Relaxed crystal structures

SrMgF4 (Cmc21), relaxed in r2SCAN0:
{"group": "Cmc2_1", "cell": {"a": 3.919, "b": 14.334, "c": 5.582}, "sites": [["Sr", "4a", 0.5, 0.342, 0.46], ["Mg", "4a", 0, 0.4158, 0.0137], ["F", "4a", 0, 0.2987, 0.2055], ["F", "4a", 0, 0.3386, 0.7295], ["F", "4a", 0, 0.4659, 0.3492], ["F", "4a", 0.5, 0.4156, 0.0352]]}

SrBeF4 (I41/a), relaxed in r2SCAN0:
{"group": "I4_1/a", "origin": 2, "cell": {"a": 4.958, "c": 11.792}, "sites": [["Sr", "4a", 0, 0.25, 0.125], ["Be", "4b", 0, 0.25, 0.625], ["F", "16f", 0.1041, 0.0097, 0.6966]]}

LiSrAlF6 (P312), relaxed in r2SCAN0:
{"group": "P312", "cell": {"a": 5.027, "c": 5.132}, "sites": [["Sr", "1a", 0, 0, 0], ["Li", "1d", "1/3", "2/3", 0.5], ["Al", "1f", "2/3", "1/3", 0.5], ["F", "6l", 0.3862, 0.0293, 0.2993]]}

SrBe2F6 (P2), relaxed in r2SCAN0:
{"group": "P2", "cell": {"a": 4.156, "b": 4.315, "c": 6.274, "beta": 97.67}, "sites": [["Sr", "1a", 0, 0, 0], ["Be", "2e", 0.7119, 0.3412, 0.354], ["F", "2e", 0.8716, 0.5301, 0.1913], ["F", "2e", 0.5204, 0.0892, 0.2217], ["F", "1b", 0, 0.1785, 0.5], ["F", "1d", 0.5, 0.5124, 0.5]]}

SrCa2F6 (P-3m1), relaxed in r2SCAN0:
{"group": "P-3m1", "cell": {"a": 3.921, "c": 9.573}, "sites": [["Sr", "1a", 0, 0, 0], ["Ca", "2d", "1/3", "2/3", 0.3403], ["F", "2d", "1/3", "2/3", 0.0952], ["F", "2c", 0, 0, 0.2625], ["F", "2d", "1/3", "2/3", 0.5819]]}

SrBeF4 (I41/amd), relaxed in r2SCAN0:
{"group": "I4_1/amd", "origin": 2, "cell": {"a": 7.204, "c": 6.268}, "sites": [["Sr", "4a", 0, 0.75, 0.125], ["Be", "4b", 0, 0.25, 0.375], ["F", "16h", 0, 0.0803, 0.2231]]}
